Relaxed point defects in ZnCdP4 (P41)

Each is one defect in a periodic cell, named by the atoms that it adds and removes. Nearby atoms may have rearranged, and its site needn't be the most stable one. Unless it was free, the lattice is the bulk crystal's, which may come from another functional.

One interstitial Zn atom (Cd16P64Zn17, charge +1, atomic moments summing to 0.5 μB), relaxed in r2SCAN:
97
Lattice="10.3777 0 0 0 10.3777 0 0 0 19.0973" pbc="T T T"
Zn 4.261 4.52 0.945
Zn 9.516 4.574 0.917
Zn 9.522 9.703 0.947
Zn 4.274 9.728 0.96
P 5.957 6.232 1.131
P 0.864 1.034 1.179
P 5.981 1.051 1.199
P 0.852 6.246 1.228
P 7.569 5.279 2.204
P 7.579 0.044 2.281
P 0.074 2.797 2.264
P 2.428 5.242 2.339
P 5.13 7.928 2.306
P 2.432 0.12 2.369
P 5.091 2.734 2.392
P 10.376 7.964 2.363
P 6.663 3.767 3.53
P 6.641 8.828 3.545
P 1.57 3.628 3.599
P 1.478 8.924 3.619
Zn 3.239 1.873 3.788
Cd 8.708 1.96 3.759
Cd 8.486 7.056 3.828
Cd 3.278 7.118 3.873
Cd 6.216 1.293 4.675
Zn 0.641 4.261 5.73
Zn 5.806 4.348 5.727
Zn 5.753 9.309 5.784
Zn 0.603 9.468 5.76
P 3.905 0.827 5.918
P 9.288 5.957 5.942
P 9.296 0.804 5.966
P 4.08 5.996 5.973
P 10.252 7.554 7.047
P 4.988 2.386 7.056
P 10.234 2.397 7.092
P 2.38 5.147 7.123
P 7.574 5.146 7.119
P 5.041 7.543 7.144
P 7.55 10.337 7.109
P 2.291 10.345 7.181
P 6.553 1.45 8.32
P 1.412 6.648 8.339
P 1.374 1.488 8.396
P 6.634 6.64 8.368
Cd 8.437 8.462 8.636
Cd 3.18 3.289 8.685
Cd 8.37 3.263 8.658
Cd 3.189 8.474 8.679
Zn 6.008 0.678 10.519
Zn 0.82 5.861 10.509
Zn 6.023 5.87 10.545
Zn 0.82 0.677 10.563
P 4.316 4.163 10.742
P 9.488 4.15 10.741
P 4.304 9.352 10.749
P 9.497 9.35 10.737
P 2.731 5.155 11.847
P 7.915 10.342 11.846
P 5.161 2.456 11.891
P 10.34 2.46 11.909
P 7.921 5.151 11.868
P 10.347 7.64 11.883
P 5.155 7.65 11.9
P 2.732 10.344 11.872
P 3.665 1.515 13.132
P 8.839 1.502 13.131
P 3.656 6.694 13.127
P 8.855 6.699 13.129
Cd 1.851 3.311 13.411
Cd 7.03 3.3 13.418
Cd 1.839 8.484 13.411
Cd 7.037 8.494 13.414
Zn 4.476 0.91 15.285
Zn 9.645 0.906 15.292
Zn 4.458 6.097 15.29
Zn 9.663 6.1 15.288
P 0.99 4.397 15.511
P 6.172 4.398 15.513
P 0.978 9.579 15.509
P 6.181 9.59 15.516
P 2.697 0.037 16.646
P 0.008 2.812 16.617
P 5.198 2.812 16.626
P 0.012 7.997 16.634
P 5.187 8.01 16.617
P 7.884 0.046 16.683
P 2.695 5.228 16.673
P 7.89 5.229 16.657
P 3.652 3.723 17.898
P 8.853 3.738 17.896
P 3.652 8.933 17.9
P 8.847 8.92 17.908
Cd 1.865 1.908 18.141
Cd 7.043 7.115 18.138
Cd 7.045 1.934 18.181
Cd 1.869 7.106 18.181

One interstitial Zn atom (Cd16P64Zn17, charge -1, atomic moments summing to 0.5 μB), relaxed in r2SCAN:
97
Lattice="10.3777 0 0 0 10.3777 0 0 0 19.0973" pbc="T T T"
Zn 4.513 4.516 0.847
P 0.31 6.328 1.012
Zn 4.286 9.646 1.01
Zn 9.454 9.773 0.965
Zn 9.358 4.371 1.058
P 0.819 1.02 1.237
P 5.938 1.042 1.211
P 3.231 6.414 1.244
P 6.195 6.21 1.286
P 7.565 0.095 2.299
P 5.088 2.761 2.346
P 10.189 7.978 2.311
P 2.375 10.347 2.346
P 10.283 2.633 2.439
Zn 1.839 5.19 2.437
P 5.237 7.922 2.399
P 7.653 5.184 2.492
P 6.58 3.646 3.647
P 1.401 8.814 3.585
P 6.74 8.935 3.62
P 1.368 3.512 3.792
Cd 3.257 1.837 3.877
Cd 8.384 1.861 3.938
Cd 3.315 7.133 3.868
Cd 8.491 7.111 3.97
Zn 5.813 4.253 5.787
Zn 0.633 9.453 5.751
Zn 5.86 9.47 5.751
Zn 0.598 4.195 5.872
P 4.141 0.774 5.988
P 9.295 0.772 6.027
P 4.09 5.943 5.961
P 9.325 5.952 6.037
P 5.098 2.35 7.123
P 5.096 7.54 7.057
P 10.301 7.546 7.137
P 2.419 10.318 7.131
P 10.258 2.326 7.194
P 2.403 5.124 7.166
P 7.593 5.122 7.163
P 7.597 10.306 7.184
P 1.468 1.41 8.403
P 6.637 1.431 8.402
P 1.483 6.64 8.401
P 6.62 6.627 8.367
Cd 3.286 8.454 8.64
Cd 3.253 3.247 8.669
Cd 8.412 3.252 8.701
Cd 8.438 8.426 8.681
Zn 6.041 5.841 10.534
Zn 0.873 0.621 10.551
Zn 6.06 0.643 10.556
Zn 0.892 5.849 10.557
P 4.363 9.316 10.749
P 4.344 4.131 10.764
P 9.558 4.142 10.755
P 9.533 9.31 10.774
P 0.021 2.426 11.9
P 5.206 2.432 11.909
P 2.783 5.126 11.898
P 7.972 5.135 11.852
P 0.02 7.616 11.927
P 5.208 7.618 11.913
P 2.786 10.305 11.861
P 7.966 10.317 11.887
P 3.703 1.479 13.127
P 8.895 1.497 13.14
P 8.894 6.662 13.147
P 3.716 6.679 13.157
Cd 1.883 3.269 13.446
Cd 7.085 3.295 13.418
Cd 1.9 8.474 13.435
Cd 7.089 8.456 13.437
Zn 4.522 0.867 15.259
Zn 9.682 0.912 15.304
Zn 4.505 6.09 15.328
Zn 9.69 6.07 15.319
P 1.014 4.356 15.543
P 6.232 4.394 15.509
P 6.212 9.54 15.518
P 1.017 9.611 15.489
P 2.75 0.071 16.647
P 5.242 2.774 16.554
P 0.037 8.026 16.572
P 7.908 0.034 16.66
P 0.039 2.775 16.672
P 2.731 5.197 16.676
P 7.927 5.205 16.707
P 5.235 7.985 16.676
P 3.743 3.691 17.862
P 8.846 3.676 17.929
P 8.9 8.938 17.887
P 3.673 8.961 17.888
Cd 1.918 1.905 18.238
Cd 7.023 1.872 18.19
Cd 1.841 7.097 18.174
Cd 7.14 7.108 18.238

One interstitial P atom (Cd16P65Zn16, charge +1), loosely relaxed in r2SCAN:
97
Lattice="10.3777 0 0 0 10.3777 0 0 0 19.0973" pbc="T T T"
Zn 4.35 4.573 0.896
Zn 9.489 4.597 0.879
Zn 4.326 9.752 0.947
Zn 9.48 9.747 0.983
P 0.795 6.319 1.116
P 0.841 1.043 1.162
P 6.04 1.079 1.213
P 6.041 6.276 1.161
P 2.431 5.348 2.144
P 0.035 2.829 2.2
P 2.413 0.073 2.297
P 5.143 2.789 2.318
P 7.604 5.281 2.279
P 5.18 7.973 2.314
P 10.352 7.972 2.349
P 7.609 0.102 2.37
P 1.556 3.798 3.39
P 6.618 3.769 3.545
P 1.498 8.889 3.564
P 6.661 8.897 3.581
Cd 8.486 2.083 3.759
Cd 3.32 7.085 3.814
Cd 8.473 7.12 3.847
Cd 3.264 1.931 3.858
P 0.123 2.129 5.431
Zn 0.636 4.549 5.445
Zn 5.846 4.285 5.718
Zn 5.76 9.436 5.692
Zn 0.868 9.263 5.792
P 4.131 0.798 5.946
P 4.119 5.956 5.93
P 9.29 6.04 5.966
P 9.479 0.402 6.431
P 5.12 2.377 7.044
P 2.381 5.081 7.046
P 7.63 5.111 7.102
P 5.112 7.521 7.061
P 7.462 10.297 7.135
P 10.327 7.512 7.156
P 2.535 10.256 7.171
P 10.254 2.007 7.598
P 6.66 6.607 8.337
P 6.594 1.455 8.381
P 1.495 6.543 8.376
P 1.699 1.308 8.546
Cd 3.314 3.304 8.616
Cd 3.313 8.349 8.698
Cd 8.445 8.433 8.67
Cd 8.329 3.316 8.759
Zn 6.088 5.86 10.542
Zn 6.034 0.643 10.556
Zn 0.901 5.818 10.556
Zn 0.931 0.606 10.659
P 4.378 4.15 10.734
P 9.554 9.335 10.748
P 9.557 4.137 10.78
P 4.356 9.309 10.777
P 0.026 2.428 11.925
P 5.212 2.441 11.894
P 2.801 5.12 11.867
P 7.983 5.145 11.881
P 0.032 7.62 11.888
P 5.225 7.619 11.922
P 2.813 10.288 11.949
P 7.97 10.328 11.856
P 8.888 1.489 13.139
P 3.723 6.661 13.139
P 8.913 6.693 13.135
P 3.733 1.502 13.153
Cd 1.907 3.285 13.438
Cd 7.082 3.291 13.421
Cd 7.1 8.482 13.432
Cd 1.897 8.429 13.456
Zn 4.533 0.911 15.301
Zn 9.687 0.904 15.299
Zn 4.503 6.09 15.303
Zn 9.694 6.096 15.296
P 1.028 4.402 15.512
P 6.209 4.395 15.502
P 1.021 9.589 15.505
P 6.229 9.588 15.513
P 2.742 0.047 16.645
P 0.045 2.815 16.616
P 5.244 2.812 16.623
P 7.913 5.238 16.647
P 0.033 8.016 16.616
P 5.238 8.007 16.616
P 7.923 0.048 16.681
P 2.733 5.234 16.671
P 3.699 3.731 17.888
P 8.87 3.741 17.871
P 3.707 8.943 17.891
P 8.888 8.936 17.916
Cd 7.097 7.124 18.148
Cd 1.904 7.15 18.13
Cd 1.904 1.916 18.151
Cd 7.086 1.927 18.184

One interstitial P atom (Cd16P65Zn16, charge +3), loosely relaxed in r2SCAN:
97
Lattice="10.3777 0 0 0 10.3777 0 0 0 19.0973" pbc="T T T"
Zn 4.568 9.642 0.726
Zn 4.296 4.517 0.949
Zn 9.434 4.608 0.934
Zn 9.343 9.569 0.982
P 2.85 0.962 1.219
P 6.094 1.045 1.22
P 5.978 6.235 1.182
P 0.809 6.251 1.17
P 0.621 0.995 1.481
P 5.136 2.725 2.343
P 7.544 5.234 2.313
P 2.397 5.264 2.271
P 5.152 7.972 2.309
P 7.623 0.06 2.389
P 10.286 2.9 2.351
P 10.311 7.876 2.37
P 1.894 0.294 3.058
P 6.646 3.697 3.598
P 1.44 3.804 3.58
P 6.653 8.871 3.585
P 1.405 8.665 3.72
Cd 8.477 1.943 3.944
Cd 3.382 7.026 3.863
Cd 8.415 7.038 3.925
Cd 3.341 2.195 4.154
Zn 0.695 4.299 5.801
Zn 5.89 4.275 5.78
Zn 5.939 9.453 5.769
Zn 0.682 9.409 5.86
P 4.234 0.786 6.034
P 9.413 0.787 5.974
P 4.203 5.984 5.981
P 9.373 5.985 6.004
P 0.003 2.372 7.09
P 5.193 2.385 7.138
P 7.673 5.143 7.144
P 2.486 5.156 7.13
P 5.178 7.57 7.089
P 2.5 10.349 7.144
P 7.695 10.344 7.13
P 10.333 7.552 7.156
P 1.546 1.47 8.373
P 6.755 1.455 8.378
P 1.538 6.644 8.377
P 6.712 6.644 8.365
Cd 3.325 3.292 8.668
Cd 8.539 3.266 8.66
Cd 3.339 8.448 8.666
Cd 8.481 8.469 8.679
Zn 0.903 0.674 10.522
Zn 6.121 0.687 10.539
Zn 0.926 5.874 10.536
Zn 6.093 5.863 10.528
P 4.409 9.371 10.749
P 9.585 9.36 10.741
P 4.396 4.168 10.754
P 9.598 4.175 10.752
P 0.046 2.456 11.891
P 5.241 2.458 11.891
P 2.814 5.156 11.869
P 7.998 5.15 11.856
P 5.235 7.648 11.886
P 0.049 7.65 11.882
P 2.811 10.34 11.863
P 8.014 10.352 11.864
P 3.722 1.52 13.107
P 8.93 1.515 13.135
P 3.725 6.716 13.117
P 8.92 6.704 13.104
Cd 1.91 3.314 13.41
Cd 7.114 3.294 13.403
Cd 1.904 8.488 13.402
Cd 7.119 8.502 13.391
Zn 4.511 6.063 15.236
Zn 4.544 0.916 15.254
Zn 9.683 0.911 15.291
Zn 9.689 6.093 15.262
P 1.018 4.387 15.499
P 6.215 4.383 15.485
P 1.009 9.576 15.5
P 6.241 9.583 15.478
P 5.251 7.974 16.539
P 0.002 2.833 16.631
P 5.242 2.81 16.614
P 2.734 5.241 16.629
P 7.911 5.234 16.629
P 0.041 7.988 16.618
P 2.757 10.361 16.594
P 7.919 0.04 16.675
P 3.709 8.843 17.81
P 3.712 3.774 17.872
P 8.848 3.763 17.905
P 8.865 8.9 17.885
Cd 1.938 1.941 17.967
Cd 7.084 1.931 18.165
Cd 1.876 7.079 18.151
Cd 7.062 7.083 18.162

One interstitial P atom (Cd16P65Zn16, charge -1), loosely relaxed in r2SCAN:
97
Lattice="10.3777 0 0 0 10.3777 0 0 0 19.0973" pbc="T T T"
P 1.416 0.057 0.729
P 10.277 1.729 0.769
Zn 4.295 4.504 0.988
Zn 9.467 4.622 1.013
Zn 9.509 9.617 1.004
Zn 4.363 9.687 1.021
P 6.05 1.004 1.219
P 5.998 6.207 1.217
P 0.824 6.258 1.235
P 5.13 2.699 2.344
P 2.411 5.226 2.303
P 7.551 5.219 2.332
P 7.612 0.01 2.367
P 5.159 7.885 2.365
P 10.177 2.927 2.53
P 10.343 7.866 2.481
P 2.542 10.237 2.485
P 1.509 3.716 3.613
P 6.596 3.674 3.592
P 6.647 8.839 3.617
P 1.484 8.722 3.74
Cd 3.228 1.889 3.862
Cd 3.328 6.989 3.901
Cd 8.437 7.029 3.931
Cd 8.399 1.876 3.966
Zn 0.69 4.288 5.764
Zn 5.871 4.27 5.773
Zn 0.666 9.441 5.823
Zn 5.857 9.465 5.764
P 4.144 0.798 5.975
P 9.343 0.777 6.019
P 4.175 5.961 6.021
P 9.348 5.969 6.029
P 5.135 2.369 7.1
P 10.328 2.373 7.116
P 5.142 7.559 7.116
P 2.452 5.145 7.163
P 7.635 5.132 7.169
P 10.316 7.549 7.154
P 2.453 10.339 7.161
P 7.628 10.321 7.168
P 1.5 1.464 8.391
P 6.673 1.452 8.384
P 1.508 6.644 8.402
P 6.681 6.638 8.392
Cd 3.302 3.272 8.665
Cd 8.482 3.259 8.677
Cd 3.302 8.466 8.67
Cd 8.468 8.451 8.683
Zn 6.088 0.683 10.547
Zn 0.904 0.682 10.551
Zn 0.901 5.867 10.552
Zn 6.089 5.868 10.552
P 4.386 4.166 10.753
P 9.574 4.159 10.764
P 4.385 9.354 10.765
P 9.572 9.357 10.753
P 0.04 2.457 11.923
P 5.237 2.468 11.908
P 2.809 5.152 11.87
P 7.996 5.154 11.875
P 5.231 7.65 11.919
P 0.04 7.652 11.904
P 2.81 10.346 11.882
P 7.993 10.343 11.868
P 3.74 1.523 13.142
P 8.911 1.508 13.146
P 3.727 6.701 13.144
P 8.917 6.711 13.132
Cd 1.922 3.314 13.439
Cd 7.106 3.313 13.443
Cd 1.91 8.491 13.434
Cd 7.108 8.5 13.436
Zn 4.565 0.91 15.28
Zn 9.692 0.908 15.311
Zn 4.502 6.113 15.319
Zn 9.69 6.16 15.302
P 6.212 4.411 15.517
P 1.023 4.47 15.48
P 1.031 9.593 15.51
P 6.256 9.592 15.526
P 0.021 2.885 16.532
P 2.778 0.064 16.589
P 5.262 2.82 16.646
P 7.92 5.277 16.649
P 0.052 8.023 16.644
P 5.237 8.025 16.629
P 7.937 0.051 16.712
P 2.729 5.277 16.696
P 3.715 3.77 17.9
P 8.901 3.801 17.886
P 8.868 8.903 17.922
P 3.715 8.981 17.892
Cd 1.917 2.006 18.093
Cd 7.151 1.951 18.25
Cd 7.052 7.096 18.203
Cd 1.901 7.186 18.241

One interstitial P atom (Cd16P65Zn16, charge +2, atomic moments summing to 0.5 μB), loosely relaxed in r2SCAN:
97
Lattice="10.3777 0 0 0 10.3777 0 0 0 19.0973" pbc="T T T"
Zn 4.539 9.651 0.735
Zn 9.458 4.61 0.919
Zn 4.303 4.514 0.951
Zn 9.342 9.563 0.987
P 6.091 1.047 1.214
P 0.823 6.25 1.152
P 5.984 6.241 1.182
P 2.818 0.928 1.265
P 0.6 0.98 1.504
P 5.151 2.736 2.346
P 10.286 2.904 2.348
P 7.561 5.245 2.298
P 2.4 5.265 2.261
P 5.149 7.977 2.311
P 7.614 0.06 2.384
P 10.308 7.866 2.355
P 1.836 0.31 3.121
P 6.658 3.709 3.585
P 1.439 3.811 3.578
P 6.644 8.874 3.591
P 1.383 8.658 3.726
Cd 8.475 1.944 3.938
Cd 3.369 7.033 3.856
Cd 8.418 7.043 3.914
Cd 3.362 2.224 4.139
Zn 0.692 4.325 5.793
Zn 5.894 4.285 5.774
Zn 5.909 9.469 5.767
Zn 0.662 9.41 5.866
P 4.212 0.803 6.023
P 9.397 0.797 5.981
P 4.193 5.99 5.977
P 9.361 6.001 6.001
P 5.188 2.39 7.131
P 10.374 2.39 7.082
P 2.482 5.162 7.135
P 7.661 5.154 7.146
P 5.164 7.579 7.088
P 2.484 10.349 7.142
P 7.678 10.343 7.129
P 10.322 7.554 7.169
P 1.529 1.472 8.369
P 6.743 1.46 8.378
P 1.529 6.644 8.386
P 6.692 6.65 8.368
Cd 3.319 3.289 8.663
Cd 8.53 3.278 8.653
Cd 3.324 8.46 8.662
Cd 8.467 8.471 8.686
Zn 0.904 0.679 10.526
Zn 6.108 0.684 10.535
Zn 0.914 5.865 10.539
Zn 6.089 5.867 10.532
P 9.594 4.162 10.748
P 4.405 9.36 10.743
P 9.583 9.357 10.747
P 4.392 4.166 10.751
P 8.002 5.15 11.848
P 0.054 2.454 11.898
P 5.242 2.459 11.89
P 2.811 5.153 11.864
P 0.052 7.647 11.886
P 5.239 7.648 11.893
P 2.816 10.341 11.853
P 8.008 10.349 11.862
P 3.734 1.515 13.111
P 8.934 1.51 13.134
P 3.734 6.704 13.119
P 8.927 6.697 13.108
Cd 1.923 3.305 13.41
Cd 7.122 3.295 13.392
Cd 1.919 8.488 13.395
Cd 7.126 8.492 13.389
Zn 4.553 0.906 15.247
Zn 4.534 6.052 15.236
Zn 9.689 0.9 15.292
Zn 9.7 6.089 15.262
P 1.028 4.378 15.504
P 6.238 4.368 15.486
P 1.02 9.568 15.492
P 6.25 9.578 15.477
P 5.269 7.963 16.537
P 0.022 2.816 16.638
P 5.253 2.803 16.613
P 2.748 5.234 16.629
P 7.928 5.229 16.637
P 0.05 7.986 16.614
P 2.768 10.367 16.593
P 7.927 0.032 16.677
P 3.727 8.85 17.8
P 3.727 3.769 17.873
P 8.865 3.751 17.903
P 8.876 8.893 17.888
Cd 1.96 1.929 17.99
Cd 1.899 7.087 18.143
Cd 7.094 1.924 18.169
Cd 7.068 7.077 18.159

Cd in place of one P atom (Cd17P63Zn16, charge +1), relaxed in r2SCAN:
96
Lattice="10.3777 0 0 0 10.3777 0 0 0 19.0973" pbc="T T T"
Zn 9.318 4.873 0.738
P 0.823 0.625 0.885
Zn 9.411 9.493 0.944
Zn 4.285 4.481 0.992
Zn 4.316 9.69 0.967
P 6.008 1.018 1.219
P 0.84 6.239 1.237
P 5.98 6.214 1.21
P 2.387 0.016 2.246
Cd 0.196 2.551 2.243
P 7.604 0.019 2.314
P 7.571 5.268 2.33
P 5.146 2.717 2.368
P 2.388 5.208 2.36
P 5.158 7.927 2.354
P 10.327 7.875 2.422
P 6.643 3.71 3.58
P 1.479 8.876 3.577
P 6.652 8.864 3.606
P 1.519 3.856 3.84
Cd 3.201 1.936 3.881
Cd 3.299 7.092 3.892
Cd 8.27 1.824 4.024
Cd 8.451 7.069 3.96
Zn 5.878 4.336 5.787
Zn 0.727 9.478 5.763
Zn 5.868 9.5 5.761
Zn 0.7 4.395 5.938
P 4.16 0.827 5.95
P 9.422 0.839 5.997
P 4.157 6.027 6.01
P 9.356 6.032 6.05
P 7.665 0.006 7.109
P 5.145 2.407 7.073
P 10.35 2.43 7.139
P 5.148 7.616 7.106
P 10.343 7.63 7.136
P 2.475 10.374 7.133
P 2.485 5.226 7.244
P 7.642 5.192 7.181
P 1.517 1.479 8.385
P 6.682 1.478 8.352
P 1.512 6.738 8.433
P 6.679 6.699 8.395
Cd 3.321 3.286 8.674
Cd 8.468 3.296 8.686
Cd 3.321 8.528 8.675
Cd 8.477 8.513 8.668
Zn 0.902 0.685 10.548
Zn 6.093 0.684 10.538
Zn 6.091 5.874 10.549
Zn 0.899 5.872 10.555
P 4.391 4.167 10.763
P 9.572 4.163 10.769
P 4.392 9.359 10.776
P 9.571 9.36 10.763
P 0.041 2.457 11.921
P 5.236 2.461 11.905
P 2.806 5.152 11.873
P 7.991 5.154 11.879
P 0.031 7.645 11.909
P 5.228 7.642 11.917
P 2.805 10.347 11.875
P 7.991 10.349 11.873
P 3.732 1.52 13.134
P 3.723 6.698 13.145
P 8.911 6.701 13.144
P 8.917 1.508 13.151
Cd 1.919 3.307 13.425
Cd 7.105 3.298 13.423
Cd 1.908 8.49 13.413
Cd 7.105 8.491 13.416
Zn 4.526 0.868 15.262
Zn 9.682 0.853 15.303
Zn 4.494 6.073 15.299
Zn 9.688 6.075 15.292
P 1.02 4.38 15.521
P 6.193 4.352 15.518
P 1.013 9.536 15.519
P 6.216 9.55 15.511
P 0.054 2.78 16.614
P 5.222 2.772 16.638
P 0.043 7.949 16.639
P 5.222 7.974 16.621
P 2.758 10.369 16.614
P 2.726 5.207 16.688
P 7.907 5.179 16.658
P 7.912 10.364 16.688
P 3.687 3.706 17.92
P 8.862 3.663 17.88
P 8.826 8.815 17.879
P 3.695 8.906 17.901
Cd 1.924 1.867 18.101
Cd 7.052 1.854 18.187
Cd 7.022 7.03 18.161
Cd 1.901 7.098 18.199

Cd in place of one P atom (Cd17P63Zn16, charge -1), relaxed in r2SCAN:
96
Lattice="10.3777 0 0 0 10.3777 0 0 0 19.0973" pbc="T T T"
Zn 4.244 4.51 0.945
Zn 4.286 9.711 0.954
Zn 9.441 9.708 1.01
Zn 9.394 4.557 1.061
P 5.986 1.041 1.196
P 0.749 1.065 1.209
P 5.963 6.233 1.217
P 0.783 6.226 1.252
P 2.357 0.057 2.289
P 7.543 0.053 2.338
P 5.121 2.747 2.339
P 10.313 2.769 2.391
P 2.369 5.232 2.351
P 7.517 5.271 2.386
P 5.112 7.943 2.364
P 10.316 7.941 2.387
P 1.461 3.674 3.619
P 6.603 3.685 3.605
P 1.449 8.903 3.592
P 6.612 8.887 3.601
Cd 3.272 1.873 3.867
Cd 8.438 1.9 3.892
Cd 3.256 7.092 3.893
Cd 8.434 7.11 3.909
Zn 0.682 4.289 5.772
Zn 5.845 4.287 5.764
Zn 0.677 9.49 5.763
Zn 5.859 9.478 5.769
P 4.149 0.798 5.974
P 9.344 0.815 5.986
P 4.152 6.003 5.987
P 9.347 5.99 5.974
P 5.129 2.379 7.085
P 10.321 2.391 7.115
P 2.449 5.164 7.148
P 7.638 5.15 7.13
P 5.134 7.581 7.109
P 10.328 7.573 7.085
P 2.447 10.345 7.146
P 7.637 10.353 7.141
P 1.491 1.461 8.385
P 6.668 1.466 8.373
P 1.48 6.655 8.38
P 6.699 6.659 8.358
Cd 3.295 3.274 8.651
Cd 8.47 3.286 8.68
Cd 3.282 8.468 8.672
Cd 8.496 8.479 8.653
Zn 6.086 0.652 10.537
Zn 6.142 5.85 10.518
Zn 0.908 0.657 10.564
Zn 0.901 5.84 10.551
P 4.458 4.131 10.704
P 9.564 4.133 10.787
P 4.371 9.335 10.764
P 9.588 9.319 10.755
P 2.872 5.117 11.776
P 7.996 10.32 11.839
P 0.049 2.431 11.933
P 5.254 2.425 11.913
P 7.983 5.12 11.909
P 0.029 7.605 11.924
P 5.264 7.623 11.873
P 2.792 10.298 11.91
P 3.731 1.497 13.139
P 3.801 6.623 13.1
P 8.941 1.444 13.159
P 8.894 6.688 13.162
Cd 1.949 3.312 13.416
Cd 1.956 8.339 13.442
Cd 7.091 8.5 13.428
Cd 7.121 3.249 13.488
Zn 9.83 0.692 15.239
P 1.273 4.945 15.178
Zn 4.496 0.895 15.31
Zn 4.63 6.092 15.306
Zn 9.617 6.113 15.372
P 1.044 9.384 15.528
P 6.227 9.595 15.524
P 6.248 4.354 15.588
Cd 0.15 2.921 16.283
P 7.959 0.07 16.646
P 2.815 5.345 16.622
P 5.269 8.004 16.633
P 2.705 10.337 16.637
P 5.197 2.779 16.678
P 0.014 7.935 16.746
P 7.909 5.215 16.781
P 3.596 3.703 17.884
P 3.7 8.889 17.898
P 8.859 8.96 17.943
P 8.868 3.752 18.066
Cd 1.928 1.776 18.198
Cd 7.115 1.95 18.209
Cd 1.9 7.062 18.249
Cd 7.078 7.125 18.222

Zn in place of one P atom (Cd16P63Zn17, charge +1), relaxed in r2SCAN:
96
Lattice="10.3777 0 0 0 10.3777 0 0 0 19.0973" pbc="T T T"
Zn 9.308 4.921 0.71
Zn 9.424 9.534 0.94
P 0.777 0.745 0.999
Zn 4.284 4.485 0.983
Zn 4.321 9.689 0.96
P 6.011 1.024 1.205
P 5.984 6.218 1.198
P 0.834 6.251 1.211
P 2.407 0.016 2.25
P 7.602 0.023 2.299
P 2.353 5.18 2.337
P 7.581 5.279 2.319
P 5.16 7.927 2.348
Zn 0.451 2.401 2.432
P 5.167 2.727 2.36
P 10.343 7.896 2.402
P 6.683 3.702 3.565
P 1.495 8.875 3.573
P 6.66 8.865 3.595
P 1.475 3.816 3.809
Cd 8.369 1.838 3.949
Cd 3.24 1.933 3.876
Cd 3.292 7.062 3.869
Cd 8.472 7.079 3.944
Zn 5.882 9.5 5.75
Zn 5.889 4.327 5.765
Zn 0.75 9.48 5.761
P 4.176 0.827 5.947
Zn 0.7 4.369 5.929
P 9.44 0.84 5.978
P 4.166 6.019 5.992
P 9.371 6.03 6.035
P 7.68 0.009 7.09
P 5.156 2.408 7.069
P 10.358 2.423 7.138
P 5.156 7.612 7.087
P 10.359 7.627 7.122
P 2.492 10.376 7.132
P 2.49 5.215 7.22
P 7.65 5.192 7.161
P 6.697 1.477 8.34
P 1.528 1.477 8.382
P 1.526 6.728 8.416
P 6.689 6.698 8.378
Cd 3.329 3.288 8.665
Cd 8.475 3.3 8.675
Cd 3.334 8.522 8.663
Cd 8.49 8.514 8.651
Zn 0.906 0.688 10.543
Zn 6.101 0.687 10.527
Zn 0.908 5.876 10.546
Zn 6.097 5.878 10.537
P 4.398 4.17 10.753
P 9.579 4.169 10.758
P 4.398 9.364 10.764
P 9.576 9.364 10.753
P 0.05 2.465 11.911
P 5.244 2.463 11.897
P 2.815 5.158 11.862
P 7.998 5.16 11.868
P 5.237 7.648 11.905
P 0.042 7.653 11.902
P 2.812 10.353 11.866
P 7.999 10.356 11.864
P 3.74 1.523 13.129
P 8.925 1.516 13.141
P 3.73 6.706 13.132
P 8.917 6.711 13.132
Cd 1.928 3.314 13.414
Cd 7.111 3.306 13.415
Cd 1.918 8.501 13.412
Cd 7.108 8.503 13.41
Zn 4.509 0.893 15.277
Zn 9.691 0.878 15.299
Zn 4.496 6.085 15.289
Zn 9.695 6.085 15.28
P 1.028 4.387 15.511
P 6.198 4.367 15.509
P 1.021 9.555 15.519
P 6.215 9.571 15.504
P 2.747 0.012 16.647
P 0.065 2.793 16.616
P 5.23 2.787 16.634
P 0.052 7.962 16.629
P 5.23 7.986 16.61
P 7.92 0 16.677
P 2.734 5.21 16.68
P 7.915 5.191 16.65
P 3.687 3.709 17.915
P 8.87 3.678 17.876
P 8.846 8.838 17.876
P 3.705 8.909 17.9
Cd 1.903 1.883 18.149
Cd 7.062 1.865 18.179
Cd 1.912 7.101 18.184
Cd 7.035 7.05 18.154
